Relaxed surfaces of SBe (Cc)

Miller indices refer to the conventional cell with roughly a = 6.0 Å, b = 24.2 Å, c = 18.0 Å, beta = 109.8°. A slab's termination, or an adsorbate's site, needn't be the most stable one. Unless it was free, the lattice is the bulk crystal's, which may come from another functional.

A (010) slab (40 Be and 40 S atoms), relaxed in r2SCAN with the first 36 atoms held:
80
Lattice="5.9628 0 0 0.1124 16.9237 0 0 0 24.4484" pbc="T T F"
Be 1.114 13.406 10.644
S 2.953 -0.001 10.691
Be 3.053 2.045 10.73
S 1.037 2.806 10.701
Be 1.026 4.938 10.713
S 5.005 5.632 10.686
Be 5.057 7.759 10.659
S 3.057 8.465 10.699
Be 3.027 10.588 10.691
S 1.064 11.288 10.715
S 5.049 14.099 10.692
Be 4.794 16.077 11.116
S 0.016 0.007 12.43
Be 5.957 2.122 12.429
S 3.996 2.837 12.435
Be 4.019 4.944 12.418
S 2.028 5.643 12.425
Be 2.044 7.76 12.442
S 0.059 8.454 12.426
Be 0.076 10.566 12.422
S 4.049 11.271 12.413
Be 4.05 13.377 12.424
S 2.078 14.1 12.416
Be 2.128 16.219 12.393
S 1.013 2.818 14.139
Be 5.025 7.755 14.123
S 3.041 8.46 14.139
Be 3.055 10.571 14.14
Be 1.088 13.398 14.134
S 5.063 14.103 14.142
S 2.985 -0.002 14.154
Be 2.999 2.109 14.152
Be 1.032 4.936 14.158
S 5.006 5.641 14.151
S 1.069 11.28 14.153
Be 5.081 16.217 14.17
S 3.56 0.581 6.217
Be 4.417 15.977 6.919
S 4.936 5.487 7.125
S 0.935 11.27 7.098
S 4.839 14.078 7.124
S 1.058 2.72 7.191
Be 2.948 2.006 7.447
Be 0.696 4.739 7.541
Be 0.629 13.206 7.478
Be 2.364 11.925 8.234
Be 4.077 4.974 8.823
S 2.006 13.969 8.828
Be 0.085 2.549 8.907
S 2.023 5.619 8.949
S 5.985 8.452 8.913
Be 0.122 10.475 8.912
S 4.029 2.755 9.028
S 4.074 11.32 9.023
Be 4.068 13.445 8.966
Be 1.768 7.604 9.326
S 0.017 0.009 15.877
Be 0.032 2.13 15.921
S 4.007 2.829 15.877
Be 4.029 4.948 15.924
S 2.041 5.65 15.877
Be 2.055 7.765 15.921
S 0.069 8.469 15.864
Be 0.085 10.578 15.929
S 4.063 11.289 15.865
Be 4.076 13.4 15.925
S 2.094 14.112 15.86
Be 2.118 16.229 15.929
Be 2.75 1.938 17.211
Be 0.78 4.759 17.21
Be 4.776 7.576 17.201
Be 2.804 10.396 17.203
Be 0.835 13.215 17.198
Be 4.828 16.04 17.21
S 0.985 2.801 17.666
S 4.981 5.624 17.672
S 3.012 8.443 17.662
S 1.042 11.264 17.667
S 5.035 14.081 17.66
S 3.067 16.903 17.674

A (010) slab (40 Be and 40 S atoms), relaxed in r2SCAN:
80
Lattice="5.9628 0 0 0.1124 16.9237 0 0 0 24.0733" pbc="T T F"
S 3.939 2.872 6.702
S 2.01 14.006 6.701
S 1.987 5.647 6.832
S 6.011 8.436 6.814
S 4.048 11.207 6.798
Be 3.693 13.188 7.162
Be 3.75 4.834 7.28
Be 1.806 7.62 7.295
Be 5.818 10.413 7.265
Be 5.689 2.785 7.39
Be 1.156 13.44 8.383
S 2.991 0.018 8.461
Be 3.081 10.592 8.52
S 5.064 14.082 8.528
Be 3.142 2.032 8.574
Be 1.106 5.022 8.624
S 5.045 5.655 8.626
Be 5.066 7.795 8.556
S 3.076 8.466 8.637
S 1.098 11.28 8.615
S 1.135 2.864 8.675
Be 4.818 16.053 8.912
Be 2.165 16.218 10.197
S 0.042 0.006 10.262
S 4.039 2.845 10.31
S 0.084 8.459 10.339
Be 0.105 10.584 10.313
S 4.075 11.274 10.314
Be 4.081 13.387 10.27
S 2.106 14.11 10.254
Be 0.032 2.109 10.383
Be 4.051 4.961 10.384
S 2.066 5.666 10.369
Be 2.082 7.785 10.38
S 3.015 0.009 11.979
Be 3.036 2.111 12.05
S 1.054 2.83 12.045
Be 3.092 10.573 12.023
S 1.11 11.292 12.029
Be 1.129 13.421 11.966
S 5.101 14.114 11.993
Be 5.111 16.225 12.022
Be 1.073 4.959 12.108
S 5.045 5.652 12.081
Be 5.055 7.763 12.052
S 3.071 8.47 12.094
Be 0.089 10.571 13.69
Be 4.107 13.423 13.69
S 2.122 14.128 13.705
Be 2.138 16.247 13.693
S 0.14 16.921 13.734
Be 0.048 2.122 13.76
S 4.019 2.812 13.76
Be 4.025 4.925 13.803
S 2.05 5.648 13.819
S 0.098 8.468 13.812
S 4.095 11.307 13.764
Be 2.108 7.756 13.876
Be 4.762 7.591 15.161
S 3.019 0.004 15.437
S 1.191 11.326 15.398
Be 1.163 13.484 15.449
S 5.101 14.117 15.447
S 1.042 2.818 15.458
S 5.007 5.62 15.545
Be 3.198 10.494 15.499
Be 5.122 16.257 15.517
Be 3.025 2.13 15.553
S 3.047 8.48 15.612
Be 1.099 4.978 15.69
Be 5.745 11.247 16.683
Be 5.761 1.951 16.808
Be 3.806 13.296 16.793
Be 1.862 16.082 16.778
Be 3.637 4.727 16.911
S 2.043 14.109 17.242
S 3.991 2.745 17.275
S 6.068 16.898 17.259
S 1.954 5.544 17.373
S 3.995 11.334 17.371

A (010) slab with H added as an adsorbate (40 Be, 1 H and 40 S atoms, net moment 1 μB), relaxed in RPBE with the first 58 atoms held:
81
Lattice="6.0245 0 0 0.1204 17.1035 0 0 0 24.1886" pbc="T T F"
S 2.046 14.14 5.442
S 3.975 2.907 5.456
S 2.005 5.71 5.59
S 6.079 8.523 5.567
S 4.101 11.322 5.552
Be 3.734 13.317 5.935
Be 5.876 10.512 6.042
Be 3.771 4.879 6.056
Be 1.819 7.695 6.075
Be 5.71 2.89 6.217
Be 1.182 13.582 7.141
S 3.027 0.018 7.238
Be 3.182 2.05 7.348
Be 5.123 7.877 7.323
Be 3.121 10.704 7.287
S 5.125 14.236 7.298
Be 1.124 5.075 7.402
S 5.096 5.707 7.398
S 3.113 8.553 7.407
S 1.117 11.397 7.383
S 1.148 2.898 7.46
Be 4.869 16.221 7.709
S 2.139 14.261 9.039
Be 2.199 16.392 8.991
S 0.044 0.005 9.059
S 4.084 2.874 9.102
S 0.09 8.546 9.124
Be 0.112 10.695 9.096
S 4.125 11.394 9.1
Be 4.133 13.532 9.055
Be 0.035 2.131 9.182
Be 4.096 5.012 9.177
S 2.092 5.728 9.163
Be 2.109 7.867 9.168
S 3.049 0.009 10.792
Be 3.129 10.683 10.824
S 1.128 11.412 10.829
Be 1.149 13.564 10.767
S 5.163 14.263 10.8
Be 5.173 16.397 10.834
Be 3.069 2.131 10.865
S 1.068 2.86 10.86
Be 1.089 5.012 10.921
S 5.102 5.711 10.889
Be 5.113 7.845 10.855
S 3.109 8.56 10.897
Be 0.095 10.683 12.507
Be 4.156 13.563 12.512
S 2.152 14.279 12.526
Be 2.169 16.418 12.521
Be 0.052 2.143 12.592
S 4.064 2.842 12.589
Be 4.073 4.98 12.633
S 2.079 5.71 12.649
S 0.105 8.557 12.629
S 4.144 11.426 12.586
S 0.15 17.098 12.565
Be 2.139 7.84 12.698
S 1.068 2.857 14.332
S 1.092 11.374 14.288
Be 1.143 13.518 14.333
S 5.166 14.247 14.28
S 3.177 17.1 14.288
Be 3.068 2.126 14.396
S 5.132 5.786 14.397
Be 5.03 8.027 14.357
S 3.053 8.532 14.406
Be 3.084 10.62 14.381
Be 5.181 16.372 14.367
Be 1.101 5.028 14.454
H 5.721 8.926 15.432
Be 5.676 10.396 15.387
Be 5.826 1.911 15.644
Be 3.889 13.308 15.604
Be 1.902 16.164 15.61
Be 3.857 4.772 15.668
S 4.06 2.788 16.132
S 2.132 5.659 16.139
S 4.067 11.346 16.121
S 2.12 14.201 16.085
S 0.135 17.047 16.113

A (010) slab (40 Be and 40 S atoms), relaxed in RPBE with the first 58 atoms held:
80
Lattice="6.0245 0 0 0.1204 17.1035 0 0 0 24.1886" pbc="T T F"
S 2.046 14.14 5.442
S 3.975 2.907 5.456
S 2.005 5.71 5.59
S 6.079 8.523 5.567
S 4.101 11.322 5.552
Be 3.734 13.317 5.935
Be 5.876 10.512 6.042
Be 3.771 4.879 6.056
Be 1.819 7.695 6.075
Be 5.71 2.89 6.217
Be 1.182 13.582 7.141
S 3.027 0.018 7.238
Be 3.182 2.05 7.348
Be 5.123 7.877 7.323
Be 3.121 10.704 7.287
S 5.125 14.236 7.298
Be 1.124 5.075 7.402
S 5.096 5.707 7.398
S 3.113 8.553 7.407
S 1.117 11.397 7.383
S 1.148 2.898 7.46
Be 4.869 16.221 7.709
S 2.139 14.261 9.039
Be 2.199 16.392 8.991
S 0.044 0.005 9.059
S 4.084 2.874 9.102
S 0.09 8.546 9.124
Be 0.112 10.695 9.096
S 4.125 11.394 9.1
Be 4.133 13.532 9.055
Be 0.035 2.131 9.182
Be 4.096 5.012 9.177
S 2.092 5.728 9.163
Be 2.109 7.867 9.168
S 3.049 0.009 10.792
Be 3.129 10.683 10.824
S 1.128 11.412 10.829
Be 1.149 13.564 10.767
S 5.163 14.263 10.8
Be 5.173 16.397 10.834
Be 3.069 2.131 10.865
S 1.068 2.86 10.86
Be 1.089 5.012 10.921
S 5.102 5.711 10.889
Be 5.113 7.845 10.855
S 3.109 8.56 10.897
Be 0.095 10.683 12.507
Be 4.156 13.563 12.512
S 2.152 14.279 12.526
Be 2.169 16.418 12.521
Be 0.052 2.143 12.592
S 4.064 2.842 12.589
Be 4.073 4.98 12.633
S 2.079 5.71 12.649
S 0.105 8.557 12.629
S 4.144 11.426 12.586
S 0.15 17.098 12.565
Be 2.139 7.84 12.698
Be 4.809 7.668 13.98
S 1.208 11.45 14.229
S 3.052 0.002 14.281
S 1.057 2.846 14.306
Be 3.239 10.603 14.34
Be 1.185 13.628 14.288
S 5.156 14.26 14.291
Be 3.061 2.152 14.402
S 5.065 5.684 14.391
Be 5.183 16.429 14.366
Be 1.122 5.031 14.547
S 3.087 8.571 14.451
Be 5.768 11.431 15.471
Be 5.816 1.96 15.646
Be 3.832 13.431 15.632
Be 1.879 16.247 15.614
Be 3.674 4.766 15.754
S 4.041 2.77 16.136
S 2.066 14.262 16.1
S 6.139 17.075 16.121
S 1.986 5.588 16.247
S 4.033 11.46 16.233
